Relaxed structures from a DFT study of these cases:
- a 2-atom Pd cluster on Mo(110)
- a single Pd adatom on Mo(110)
- a 3-atom Pd cluster on Mo(110)
- a 4-atom Pd cluster on Mo(110)
- a 5-atom Pd cluster on Mo(110)
- a 6-atom Pd cluster on Mo(110)

They can include metastable forms and reference structures, such as a clean host or a free molecule. Learned potentials proposed many of the starting structures, and made any amorphous part.

A slab (Mo96Pd6), relaxed in r2SCAN+rVV10 with the first 48 atoms held:
102
Lattice="10.8887 -7.6995 0 7.2591 10.266 0 0 0 25.2" pbc="T T F"
Mo 7.259 -5.133 2
Mo 9.981 -5.133 2
Mo 3.63 -2.566 2
Mo 6.352 -2.566 2
Mo 9.074 -2.566 2
Mo 11.796 -2.566 2
Mo 0 0 2
Mo 2.722 0 2
Mo 5.444 0 2
Mo 8.166 0 2
Mo 10.889 0 2
Mo 13.611 0 2
Mo 1.815 2.566 2
Mo 4.537 2.566 2
Mo 7.259 2.566 2
Mo 9.981 2.566 2
Mo 12.704 2.566 2
Mo 15.426 2.566 2
Mo 3.63 5.133 2
Mo 6.352 5.133 2
Mo 9.074 5.133 2
Mo 11.796 5.133 2
Mo 5.444 7.7 2
Mo 8.166 7.7 2
Mo 9.074 -6.416 4.223
Mo 5.444 -3.85 4.223
Mo 8.166 -3.85 4.223
Mo 10.889 -3.85 4.223
Mo 1.815 -1.283 4.223
Mo 4.537 -1.283 4.223
Mo 7.259 -1.283 4.223
Mo 9.981 -1.283 4.223
Mo 12.704 -1.283 4.223
Mo 0.907 1.283 4.223
Mo 3.63 1.283 4.223
Mo 6.352 1.283 4.223
Mo 9.074 1.283 4.223
Mo 11.796 1.283 4.223
Mo 14.518 1.283 4.223
Mo 2.722 3.85 4.223
Mo 5.444 3.85 4.223
Mo 8.166 3.85 4.223
Mo 10.889 3.85 4.223
Mo 13.611 3.85 4.223
Mo 4.537 6.416 4.223
Mo 7.259 6.416 4.223
Mo 9.981 6.416 4.223
Mo 6.352 8.983 4.223
Mo 12.709 -5.105 6.428
Mo 9.067 -2.596 6.424
Mo 3.625 -2.538 6.44
Mo 11.803 -2.537 6.424
Mo 2.719 0.028 6.432
Mo 8.162 -0.028 6.428
Mo 7.262 2.539 6.432
Mo 15.424 2.543 6.44
Mo 12.705 2.59 6.439
Mo 6.356 5.104 6.44
Mo 11.8 5.159 6.442
Mo 5.44 7.673 6.442
Mo 9.985 -5.148 6.468
Mo 6.354 -2.576 6.452
Mo 14.515 -2.557 6.452
Mo 5.443 -0.002 6.45
Mo 10.885 0.015 6.468
Mo 13.602 0.01 6.46
Mo 4.538 2.569 6.45
Mo 9.981 2.573 6.48
Mo 9.075 5.135 6.482
Mo 14.527 5.123 6.46
Mo 8.165 7.698 6.482
Mo 7.259 10.259 6.481
Mo 11.85 -6.302 8.639
Mo 8.182 -3.898 8.624
Mo 5.453 -3.83 8.581
Mo 10.934 -3.766 8.594
Mo 13.606 -3.799 8.572
Mo 9.936 -1.367 8.594
Mo 7.264 -1.334 8.572
Mo 4.517 -1.244 8.576
Mo 12.688 -1.234 8.624
Mo 6.366 1.241 8.575
Mo 9.02 1.169 8.639
Mo 3.615 1.325 8.575
Mo 14.507 1.276 8.583
Mo 5.463 3.811 8.576
Mo 13.623 3.857 8.583
Mo 10.92 3.976 8.647
Mo 7.235 6.289 8.646
Mo 4.528 6.397 8.581
Mo 10.006 6.544 8.646
Mo 6.321 8.857 8.647
Mo 1.836 -1.152 8.652
Mo 11.823 1.399 8.654
Mo 8.145 3.719 8.652
Mo 16.306 3.734 8.654
Pd 10.852 -7.667 10.586
Pd 9.955 -5.036 10.559
Pd 10.915 -0.097 10.559
Pd 10.019 2.534 10.586
Pd 9.089 5.123 10.586
Pd 8.152 7.709 10.586

A slab (Mo96Pd6), relaxed in r2SCAN+rVV10 with the first 48 atoms held:
102
Lattice="10.8887 -7.6995 0 7.2591 10.266 0 0 0 25.2" pbc="T T F"
Mo 7.259 -5.133 2
Mo 9.981 -5.133 2
Mo 3.63 -2.566 2
Mo 6.352 -2.566 2
Mo 9.074 -2.566 2
Mo 11.796 -2.566 2
Mo 0 0 2
Mo 2.722 0 2
Mo 5.444 0 2
Mo 8.166 0 2
Mo 10.889 0 2
Mo 13.611 0 2
Mo 1.815 2.566 2
Mo 4.537 2.566 2
Mo 7.259 2.566 2
Mo 9.981 2.566 2
Mo 12.704 2.566 2
Mo 15.426 2.566 2
Mo 3.63 5.133 2
Mo 6.352 5.133 2
Mo 9.074 5.133 2
Mo 11.796 5.133 2
Mo 5.444 7.7 2
Mo 8.166 7.7 2
Mo 9.074 -6.416 4.223
Mo 5.444 -3.85 4.223
Mo 8.166 -3.85 4.223
Mo 10.889 -3.85 4.223
Mo 1.815 -1.283 4.223
Mo 4.537 -1.283 4.223
Mo 7.259 -1.283 4.223
Mo 9.981 -1.283 4.223
Mo 12.704 -1.283 4.223
Mo 0.907 1.283 4.223
Mo 3.63 1.283 4.223
Mo 6.352 1.283 4.223
Mo 9.074 1.283 4.223
Mo 11.796 1.283 4.223
Mo 14.518 1.283 4.223
Mo 2.722 3.85 4.223
Mo 5.444 3.85 4.223
Mo 8.166 3.85 4.223
Mo 10.889 3.85 4.223
Mo 13.611 3.85 4.223
Mo 4.537 6.416 4.223
Mo 7.259 6.416 4.223
Mo 9.981 6.416 4.223
Mo 6.352 8.983 4.223
Mo 10.897 -7.68 6.447
Mo 9.992 -5.114 6.447
Mo 12.706 -5.119 6.443
Mo 11.8 -2.554 6.434
Mo 9.083 -2.549 6.431
Mo 2.72 0.015 6.443
Mo 8.166 0.004 6.449
Mo 10.888 0.004 6.444
Mo 13.605 -0.018 6.438
Mo 12.699 2.546 6.44
Mo 4.532 2.563 6.448
Mo 7.255 2.568 6.449
Mo 15.403 2.553 6.438
Mo 3.624 5.12 6.434
Mo 6.342 5.126 6.438
Mo 3.631 -2.566 6.464
Mo 6.352 -2.575 6.46
Mo 5.445 -0.004 6.457
Mo 16.321 -0.008 6.459
Mo 9.976 2.573 6.455
Mo 9.072 5.141 6.452
Mo 11.806 5.125 6.466
Mo 14.513 5.133 6.471
Mo 8.16 7.709 6.485
Mo 9.03 -6.376 8.587
Mo 10.915 -3.788 8.611
Mo 8.233 -3.728 8.63
Mo 4.53 -1.298 8.581
Mo 7.272 -1.291 8.593
Mo 9.982 -1.259 8.578
Mo 12.702 -1.287 8.572
Mo 14.478 1.199 8.65
Mo 3.614 1.286 8.583
Mo 6.35 1.286 8.583
Mo 9.068 1.288 8.586
Mo 11.788 1.266 8.58
Mo 17.187 1.38 8.623
Mo 13.562 3.724 8.649
Mo 2.72 3.842 8.573
Mo 5.445 3.845 8.577
Mo 8.158 3.879 8.587
Mo 10.88 3.854 8.594
Mo 4.504 6.361 8.612
Mo 7.225 6.372 8.646
Mo 10.012 6.412 8.618
Mo 12.731 6.385 8.645
Mo 11.82 -6.374 8.655
Mo 1.831 -1.219 8.665
Pd 7.339 -5.155 10.529
Pd 10.218 -5.375 10.616
Pd 15.615 2.483 10.646
Pd 8.561 7.387 10.635
Pd 5.716 7.546 10.601
Pd 7.577 9.966 10.714

A slab (Mo96Pd6), relaxed in r2SCAN+rVV10 with the first 48 atoms held:
102
Lattice="10.8887 -7.6995 0 7.2591 10.266 0 0 0 25.2" pbc="T T F"
Mo 7.259 -5.133 2
Mo 9.981 -5.133 2
Mo 3.63 -2.566 2
Mo 6.352 -2.566 2
Mo 9.074 -2.566 2
Mo 11.796 -2.566 2
Mo 0 0 2
Mo 2.722 0 2
Mo 5.444 0 2
Mo 8.166 0 2
Mo 10.889 0 2
Mo 13.611 0 2
Mo 1.815 2.566 2
Mo 4.537 2.566 2
Mo 7.259 2.566 2
Mo 9.981 2.566 2
Mo 12.704 2.566 2
Mo 15.426 2.566 2
Mo 3.63 5.133 2
Mo 6.352 5.133 2
Mo 9.074 5.133 2
Mo 11.796 5.133 2
Mo 5.444 7.7 2
Mo 8.166 7.7 2
Mo 9.074 -6.416 4.223
Mo 5.444 -3.85 4.223
Mo 8.166 -3.85 4.223
Mo 10.889 -3.85 4.223
Mo 1.815 -1.283 4.223
Mo 4.537 -1.283 4.223
Mo 7.259 -1.283 4.223
Mo 9.981 -1.283 4.223
Mo 12.704 -1.283 4.223
Mo 0.907 1.283 4.223
Mo 3.63 1.283 4.223
Mo 6.352 1.283 4.223
Mo 9.074 1.283 4.223
Mo 11.796 1.283 4.223
Mo 14.518 1.283 4.223
Mo 2.722 3.85 4.223
Mo 5.444 3.85 4.223
Mo 8.166 3.85 4.223
Mo 10.889 3.85 4.223
Mo 13.611 3.85 4.223
Mo 4.537 6.416 4.223
Mo 7.259 6.416 4.223
Mo 9.981 6.416 4.223
Mo 6.352 8.983 4.223
Mo 12.698 -5.133 6.444
Mo 6.36 -2.558 6.428
Mo 9.074 -2.571 6.448
Mo 11.792 -2.569 6.442
Mo 14.504 -2.574 6.422
Mo 0.018 0.001 6.441
Mo 2.732 0.012 6.433
Mo 5.46 0.013 6.416
Mo 8.178 -0.004 6.439
Mo 4.526 2.571 6.441
Mo 7.25 2.554 6.418
Mo 9.976 2.555 6.437
Mo 6.34 5.126 6.437
Mo 9.972 -5.14 6.457
Mo 3.634 -2.557 6.462
Mo 10.9 0.002 6.452
Mo 13.621 0.01 6.461
Mo 12.704 2.576 6.475
Mo 15.428 2.565 6.486
Mo 9.063 5.124 6.462
Mo 11.786 5.139 6.494
Mo 14.502 5.131 6.469
Mo 5.457 7.699 6.483
Mo 8.171 7.697 6.494
Mo 4.635 -1.164 8.541
Mo 10.885 -3.858 8.581
Mo 8.143 -3.843 8.588
Mo 13.584 -3.846 8.575
Mo 7.288 -1.277 8.581
Mo 9.992 -1.286 8.582
Mo 12.713 -1.288 8.586
Mo 15.363 -1.348 8.598
Mo 0.921 1.289 8.578
Mo 3.627 1.309 8.581
Mo 6.364 1.282 8.551
Mo 9.075 1.261 8.584
Mo 11.81 1.286 8.588
Mo 14.544 1.279 8.644
Mo 8.075 3.741 8.551
Mo 5.412 3.839 8.575
Mo 16.337 3.842 8.585
Mo 5.493 -3.757 8.659
Mo 1.885 -1.209 8.66
Mo 10.815 3.773 8.664
Mo 13.547 3.882 8.657
Mo 7.205 6.326 8.683
Mo 9.948 6.403 8.696
Mo 6.472 9.024 8.663
Pd 3.761 -2.352 10.545
Pd 8.92 4.918 10.58
Pd 11.711 5.199 10.608
Pd 5.435 7.64 10.558
Pd 8.264 7.66 10.666
Pd 10.001 6.419 12.409

A slab (Mo96Pd6), relaxed in r2SCAN+rVV10 with the first 48 atoms held:
102
Lattice="10.8887 -7.6995 0 7.2591 10.266 0 0 0 25.2" pbc="T T F"
Mo 7.259 -5.133 2
Mo 9.981 -5.133 2
Mo 3.63 -2.566 2
Mo 6.352 -2.566 2
Mo 9.074 -2.566 2
Mo 11.796 -2.566 2
Mo 0 0 2
Mo 2.722 0 2
Mo 5.444 0 2
Mo 8.166 0 2
Mo 10.889 0 2
Mo 13.611 0 2
Mo 1.815 2.566 2
Mo 4.537 2.566 2
Mo 7.259 2.566 2
Mo 9.981 2.566 2
Mo 12.704 2.566 2
Mo 15.426 2.566 2
Mo 3.63 5.133 2
Mo 6.352 5.133 2
Mo 9.074 5.133 2
Mo 11.796 5.133 2
Mo 5.444 7.7 2
Mo 8.166 7.7 2
Mo 9.074 -6.416 4.223
Mo 5.444 -3.85 4.223
Mo 8.166 -3.85 4.223
Mo 10.889 -3.85 4.223
Mo 1.815 -1.283 4.223
Mo 4.537 -1.283 4.223
Mo 7.259 -1.283 4.223
Mo 9.981 -1.283 4.223
Mo 12.704 -1.283 4.223
Mo 0.907 1.283 4.223
Mo 3.63 1.283 4.223
Mo 6.352 1.283 4.223
Mo 9.074 1.283 4.223
Mo 11.796 1.283 4.223
Mo 14.518 1.283 4.223
Mo 2.722 3.85 4.223
Mo 5.444 3.85 4.223
Mo 8.166 3.85 4.223
Mo 10.889 3.85 4.223
Mo 13.611 3.85 4.223
Mo 4.537 6.416 4.223
Mo 7.259 6.416 4.223
Mo 9.981 6.416 4.223
Mo 6.352 8.983 4.223
Mo 12.705 -5.118 6.437
Mo 11.797 -2.551 6.431
Mo 9.079 -2.548 6.438
Mo 10.886 0.025 6.422
Mo 13.599 -0.012 6.418
Mo 7.259 2.564 6.447
Mo 9.982 2.577 6.449
Mo 12.697 2.56 6.434
Mo 3.631 5.125 6.447
Mo 6.354 5.131 6.448
Mo 14.513 5.108 6.449
Mo 5.438 7.684 6.433
Mo 10.884 -7.696 6.485
Mo 9.995 -5.122 6.463
Mo 3.634 -2.567 6.48
Mo 6.351 -2.574 6.46
Mo 2.71 0.003 6.466
Mo 5.442 -0.015 6.462
Mo 8.162 0.003 6.454
Mo 4.536 2.561 6.454
Mo 15.418 2.557 6.467
Mo 9.079 5.146 6.461
Mo 11.81 5.127 6.469
Mo 8.159 7.711 6.459
Mo 8.146 -3.838 8.584
Mo 13.609 -3.841 8.588
Mo 10.949 -3.725 8.596
Mo 4.554 -1.302 8.583
Mo 7.279 -1.285 8.643
Mo 12.691 -1.272 8.553
Mo 10.001 -1.191 8.6
Mo 14.43 1.168 8.551
Mo 3.615 1.289 8.588
Mo 6.356 1.26 8.578
Mo 9.062 1.301 8.593
Mo 11.777 1.291 8.571
Mo 5.457 3.84 8.588
Mo 10.909 3.848 8.594
Mo 8.157 3.856 8.577
Mo 4.54 6.382 8.579
Mo 7.251 6.428 8.592
Mo 9.978 6.434 8.583
Mo 6.292 8.898 8.649
Mo 9.015 9.017 8.649
Mo 9.09 -6.384 8.694
Mo 11.847 -6.337 8.668
Mo 13.59 3.779 8.675
Mo 12.771 6.353 8.654
Pd 15.358 2.328 10.545
Pd 10.418 -5.131 10.649
Pd 9.183 -2.641 10.563
Pd 7.282 10.189 10.623
Pd 7.537 -5.208 10.659
Pd 16.425 3.756 12.438

A slab (Mo96Pd6), relaxed in RPBE with the first 48 atoms held:
102
Lattice="10.9981 -7.7769 0 7.3321 10.3691 0 0 0 25.4533" pbc="T T F"
Mo 7.332 -5.185 2.02
Mo 10.081 -5.185 2.02
Mo 3.667 -2.592 2.02
Mo 6.416 -2.592 2.02
Mo 9.165 -2.592 2.02
Mo 11.915 -2.592 2.02
Mo 0 0 2.02
Mo 2.749 0 2.02
Mo 5.499 0 2.02
Mo 8.248 0 2.02
Mo 10.998 0 2.02
Mo 13.748 0 2.02
Mo 1.833 2.592 2.02
Mo 4.583 2.592 2.02
Mo 7.332 2.592 2.02
Mo 10.081 2.592 2.02
Mo 12.832 2.592 2.02
Mo 15.581 2.592 2.02
Mo 3.667 5.185 2.02
Mo 6.416 5.185 2.02
Mo 9.165 5.185 2.02
Mo 11.915 5.185 2.02
Mo 5.499 7.777 2.02
Mo 8.248 7.777 2.02
Mo 9.165 -6.481 4.265
Mo 5.499 -3.889 4.265
Mo 8.248 -3.889 4.265
Mo 10.998 -3.889 4.265
Mo 1.833 -1.296 4.265
Mo 4.583 -1.296 4.265
Mo 7.332 -1.296 4.265
Mo 10.081 -1.296 4.265
Mo 12.832 -1.296 4.265
Mo 0.916 1.296 4.265
Mo 3.667 1.296 4.265
Mo 6.416 1.296 4.265
Mo 9.165 1.296 4.265
Mo 11.915 1.296 4.265
Mo 14.664 1.296 4.265
Mo 2.749 3.889 4.265
Mo 5.499 3.889 4.265
Mo 8.248 3.889 4.265
Mo 10.998 3.889 4.265
Mo 13.748 3.889 4.265
Mo 4.583 6.48 4.265
Mo 7.332 6.48 4.265
Mo 10.081 6.48 4.265
Mo 6.416 9.073 4.265
Mo 10.085 -5.199 6.536
Mo 12.837 -5.155 6.49
Mo 3.66 -2.562 6.503
Mo 6.417 -2.603 6.513
Mo 9.158 -2.623 6.487
Mo 11.922 -2.562 6.487
Mo 14.663 -2.582 6.513
Mo 2.746 0.03 6.495
Mo 5.498 -0.004 6.514
Mo 8.243 -0.029 6.491
Mo 10.995 0.014 6.537
Mo 13.739 0.013 6.524
Mo 4.584 2.596 6.514
Mo 7.336 2.562 6.495
Mo 12.831 2.617 6.505
Mo 15.581 2.567 6.504
Mo 6.421 5.154 6.503
Mo 11.916 5.213 6.505
Mo 14.673 5.171 6.524
Mo 5.497 7.748 6.505
Mo 10.083 2.597 6.55
Mo 9.168 5.185 6.551
Mo 8.245 7.776 6.551
Mo 7.331 10.364 6.551
Mo 13.74 -3.841 8.648
Mo 4.564 -1.259 8.648
Mo 7.34 -1.344 8.649
Mo 3.651 1.337 8.649
Mo 6.431 1.255 8.649
Mo 5.518 3.852 8.648
Mo 11.97 -6.374 8.72
Mo 5.505 -3.871 8.654
Mo 8.251 -3.925 8.695
Mo 11.043 -3.818 8.677
Mo 10.037 -1.367 8.677
Mo 12.828 -1.259 8.695
Mo 1.855 -1.173 8.733
Mo 9.11 1.189 8.72
Mo 14.657 1.291 8.657
Mo 11.934 1.399 8.743
Mo 8.227 3.766 8.733
Mo 16.478 3.787 8.743
Mo 13.755 3.893 8.657
Mo 11.027 4.002 8.735
Mo 7.314 6.356 8.729
Mo 4.577 6.464 8.654
Mo 10.1 6.605 8.729
Mo 6.387 8.961 8.735
Pd 10.922 -7.701 10.722
Pd 9.964 -5.006 10.707
Pd 11.112 -0.176 10.707
Pd 10.154 2.52 10.722
Pd 9.194 5.164 10.719
Pd 8.216 7.801 10.719

A slab (Mo96Pd6), relaxed in PBEsol with the first 48 atoms held:
102
Lattice="10.8412 -7.6659 0 7.2275 10.2212 0 0 0 25.0901" pbc="T T F"
Mo 7.227 -5.111 1.991
Mo 9.938 -5.111 1.991
Mo 3.614 -2.555 1.991
Mo 6.324 -2.555 1.991
Mo 9.034 -2.555 1.991
Mo 11.745 -2.555 1.991
Mo 0 0 1.991
Mo 2.71 0 1.991
Mo 5.42 0 1.991
Mo 8.13 0 1.991
Mo 10.841 0 1.991
Mo 13.552 0 1.991
Mo 1.807 2.555 1.991
Mo 4.517 2.555 1.991
Mo 7.227 2.555 1.991
Mo 9.937 2.555 1.991
Mo 12.649 2.555 1.991
Mo 15.359 2.555 1.991
Mo 3.614 5.111 1.991
Mo 6.324 5.111 1.991
Mo 9.035 5.111 1.991
Mo 11.745 5.111 1.991
Mo 5.42 7.666 1.991
Mo 8.13 7.666 1.991
Mo 9.034 -6.388 4.205
Mo 5.42 -3.833 4.205
Mo 8.13 -3.833 4.205
Mo 10.841 -3.833 4.205
Mo 1.807 -1.277 4.205
Mo 4.517 -1.277 4.205
Mo 7.227 -1.278 4.205
Mo 9.938 -1.278 4.205
Mo 12.649 -1.277 4.205
Mo 0.903 1.277 4.205
Mo 3.614 1.277 4.205
Mo 6.324 1.277 4.205
Mo 9.034 1.277 4.205
Mo 11.745 1.277 4.205
Mo 14.455 1.277 4.205
Mo 2.71 3.833 4.205
Mo 5.42 3.833 4.205
Mo 8.13 3.833 4.205
Mo 10.841 3.833 4.205
Mo 13.552 3.833 4.205
Mo 4.517 6.388 4.205
Mo 7.227 6.388 4.205
Mo 9.938 6.388 4.205
Mo 6.324 8.944 4.205
Mo 9.941 -5.125 6.442
Mo 12.654 -5.082 6.394
Mo 6.328 -2.567 6.421
Mo 9.027 -2.585 6.39
Mo 3.609 -2.524 6.406
Mo 11.752 -2.526 6.39
Mo 14.452 -2.543 6.421
Mo 2.706 0.03 6.399
Mo 5.418 -0.003 6.417
Mo 8.125 -0.028 6.394
Mo 10.838 0.015 6.442
Mo 13.542 0.013 6.429
Mo 7.232 2.525 6.399
Mo 15.358 2.529 6.405
Mo 4.519 2.558 6.417
Mo 12.649 2.582 6.405
Mo 6.329 5.079 6.406
Mo 11.748 5.14 6.408
Mo 14.465 5.098 6.429
Mo 5.418 7.637 6.408
Mo 9.938 2.562 6.454
Mo 9.036 5.112 6.455
Mo 8.129 7.665 6.455
Mo 7.227 10.215 6.454
Mo 5.429 -3.811 8.537
Mo 13.552 -3.781 8.528
Mo 7.228 -1.329 8.528
Mo 4.5 -1.237 8.53
Mo 6.335 1.234 8.53
Mo 3.603 1.322 8.53
Mo 14.444 1.269 8.541
Mo 5.438 3.792 8.53
Mo 13.563 3.842 8.541
Mo 4.508 6.366 8.537
Mo 11.796 -6.259 8.596
Mo 8.153 -3.884 8.583
Mo 10.891 -3.742 8.551
Mo 9.888 -1.368 8.551
Mo 12.626 -1.226 8.583
Mo 1.825 -1.133 8.609
Mo 8.983 1.149 8.596
Mo 11.77 1.405 8.608
Mo 8.113 3.688 8.609
Mo 16.236 3.706 8.608
Mo 10.872 3.974 8.605
Mo 7.205 6.243 8.603
Mo 9.96 6.533 8.603
Mo 6.293 8.803 8.605
Pd 10.808 -7.642 10.522
Pd 9.92 -5.034 10.493
Pd 10.861 -0.077 10.493
Pd 9.971 2.531 10.522
Pd 9.05 5.104 10.522
Pd 8.116 7.672 10.522

A slab (Mo96Pd6), relaxed in RPBE with the first 48 atoms held:
102
Lattice="10.9981 -7.7769 0 7.3321 10.3691 0 0 0 25.4533" pbc="T T F"
Mo 7.332 -5.185 2.02
Mo 10.081 -5.185 2.02
Mo 3.667 -2.592 2.02
Mo 6.416 -2.592 2.02
Mo 9.165 -2.592 2.02
Mo 11.915 -2.592 2.02
Mo 0 0 2.02
Mo 2.749 0 2.02
Mo 5.499 0 2.02
Mo 8.248 0 2.02
Mo 10.998 0 2.02
Mo 13.748 0 2.02
Mo 1.833 2.592 2.02
Mo 4.583 2.592 2.02
Mo 7.332 2.592 2.02
Mo 10.081 2.592 2.02
Mo 12.832 2.592 2.02
Mo 15.581 2.592 2.02
Mo 3.667 5.185 2.02
Mo 6.416 5.185 2.02
Mo 9.165 5.185 2.02
Mo 11.915 5.185 2.02
Mo 5.499 7.777 2.02
Mo 8.248 7.777 2.02
Mo 9.165 -6.481 4.265
Mo 5.499 -3.889 4.265
Mo 8.248 -3.889 4.265
Mo 10.998 -3.889 4.265
Mo 1.833 -1.296 4.265
Mo 4.583 -1.296 4.265
Mo 7.332 -1.296 4.265
Mo 10.081 -1.296 4.265
Mo 12.832 -1.296 4.265
Mo 0.916 1.296 4.265
Mo 3.667 1.296 4.265
Mo 6.416 1.296 4.265
Mo 9.165 1.296 4.265
Mo 11.915 1.296 4.265
Mo 14.664 1.296 4.265
Mo 2.749 3.889 4.265
Mo 5.499 3.889 4.265
Mo 8.248 3.889 4.265
Mo 10.998 3.889 4.265
Mo 13.748 3.889 4.265
Mo 4.583 6.48 4.265
Mo 7.332 6.48 4.265
Mo 10.081 6.48 4.265
Mo 6.416 9.073 4.265
Mo 10.072 -5.193 6.522
Mo 12.825 -5.185 6.509
Mo 3.67 -2.581 6.53
Mo 6.424 -2.583 6.493
Mo 9.165 -2.597 6.514
Mo 11.911 -2.595 6.508
Mo 14.651 -2.601 6.486
Mo 0.021 -0.001 6.506
Mo 2.761 0.01 6.496
Mo 5.514 0.014 6.479
Mo 8.26 -0.005 6.503
Mo 11.01 0.002 6.515
Mo 13.758 0.009 6.527
Mo 4.572 2.596 6.504
Mo 7.322 2.58 6.481
Mo 10.076 2.582 6.5
Mo 12.829 2.603 6.538
Mo 6.404 5.178 6.501
Mo 9.151 5.175 6.53
Mo 14.644 5.185 6.535
Mo 15.585 2.591 6.55
Mo 11.902 5.192 6.565
Mo 5.514 7.775 6.553
Mo 8.254 7.772 6.566
Mo 4.677 -1.182 8.624
Mo 6.428 1.293 8.624
Mo 8.158 3.783 8.631
Mo 8.226 -3.88 8.667
Mo 10.997 -3.897 8.657
Mo 13.725 -3.884 8.651
Mo 5.545 -3.792 8.743
Mo 15.533 -1.361 8.682
Mo 7.358 -1.289 8.655
Mo 10.092 -1.298 8.659
Mo 12.841 -1.3 8.661
Mo 1.902 -1.229 8.745
Mo 0.93 1.298 8.653
Mo 3.664 1.32 8.655
Mo 9.165 1.276 8.658
Mo 11.928 1.299 8.668
Mo 14.68 1.305 8.714
Mo 10.927 3.811 8.748
Mo 5.466 3.881 8.652
Mo 13.689 3.915 8.737
Mo 16.499 3.884 8.658
Mo 7.278 6.39 8.777
Mo 10.055 6.469 8.794
Mo 6.54 9.098 8.754
Pd 3.801 -2.377 10.683
Pd 16.375 0.009 10.702
Pd 9.014 4.962 10.711
Pd 11.87 5.223 10.738
Pd 8.312 7.762 10.796
Pd 10.109 6.474 12.611

A slab (Mo96Pd6), relaxed in PBEsol with the first 48 atoms held:
102
Lattice="10.8412 -7.6659 0 7.2275 10.2212 0 0 0 25.0901" pbc="T T F"
Mo 7.227 -5.111 1.991
Mo 9.938 -5.111 1.991
Mo 3.614 -2.555 1.991
Mo 6.324 -2.555 1.991
Mo 9.034 -2.555 1.991
Mo 11.745 -2.555 1.991
Mo 0 0 1.991
Mo 2.71 0 1.991
Mo 5.42 0 1.991
Mo 8.13 0 1.991
Mo 10.841 0 1.991
Mo 13.552 0 1.991
Mo 1.807 2.555 1.991
Mo 4.517 2.555 1.991
Mo 7.227 2.555 1.991
Mo 9.937 2.555 1.991
Mo 12.649 2.555 1.991
Mo 15.359 2.555 1.991
Mo 3.614 5.111 1.991
Mo 6.324 5.111 1.991
Mo 9.035 5.111 1.991
Mo 11.745 5.111 1.991
Mo 5.42 7.666 1.991
Mo 8.13 7.666 1.991
Mo 9.034 -6.388 4.205
Mo 5.42 -3.833 4.205
Mo 8.13 -3.833 4.205
Mo 10.841 -3.833 4.205
Mo 1.807 -1.277 4.205
Mo 4.517 -1.277 4.205
Mo 7.227 -1.278 4.205
Mo 9.938 -1.278 4.205
Mo 12.649 -1.277 4.205
Mo 0.903 1.277 4.205
Mo 3.614 1.277 4.205
Mo 6.324 1.277 4.205
Mo 9.034 1.277 4.205
Mo 11.745 1.277 4.205
Mo 14.455 1.277 4.205
Mo 2.71 3.833 4.205
Mo 5.42 3.833 4.205
Mo 8.13 3.833 4.205
Mo 10.841 3.833 4.205
Mo 13.552 3.833 4.205
Mo 4.517 6.388 4.205
Mo 7.227 6.388 4.205
Mo 9.938 6.388 4.205
Mo 6.324 8.944 4.205
Mo 9.927 -5.12 6.424
Mo 12.641 -5.111 6.411
Mo 9.034 -2.561 6.416
Mo 11.74 -2.558 6.411
Mo 14.441 -2.561 6.388
Mo 3.619 -2.546 6.432
Mo 6.332 -2.547 6.396
Mo 0.018 -0.001 6.409
Mo 2.72 0.011 6.4
Mo 5.436 0.014 6.381
Mo 8.143 -0.004 6.407
Mo 10.854 0.003 6.418
Mo 13.562 0.011 6.429
Mo 7.219 2.544 6.382
Mo 9.933 2.546 6.403
Mo 4.506 2.561 6.408
Mo 12.649 2.566 6.446
Mo 6.312 5.104 6.405
Mo 9.021 5.102 6.434
Mo 14.437 5.108 6.439
Mo 15.361 2.553 6.456
Mo 11.732 5.117 6.47
Mo 5.436 7.665 6.46
Mo 8.138 7.662 6.47
Mo 8.113 -3.826 8.545
Mo 10.835 -3.841 8.536
Mo 13.525 -3.831 8.528
Mo 7.261 -1.272 8.534
Mo 9.947 -1.281 8.537
Mo 12.65 -1.282 8.542
Mo 4.618 -1.151 8.499
Mo 0.918 1.287 8.533
Mo 3.612 1.308 8.536
Mo 6.334 1.276 8.502
Mo 9.037 1.252 8.538
Mo 11.756 1.276 8.546
Mo 8.034 3.718 8.509
Mo 5.383 3.819 8.532
Mo 16.263 3.826 8.542
Mo 5.471 -3.731 8.616
Mo 15.288 -1.35 8.555
Mo 1.893 -1.196 8.618
Mo 14.486 1.269 8.6
Mo 10.759 3.748 8.622
Mo 13.482 3.871 8.618
Mo 7.163 6.288 8.647
Mo 6.457 8.984 8.624
Mo 9.909 6.377 8.656
Pd 3.748 -2.343 10.495
Pd 8.883 4.9 10.525
Pd 11.653 5.181 10.55
Pd 5.424 7.597 10.497
Pd 8.237 7.623 10.606
Pd 9.958 6.391 12.347
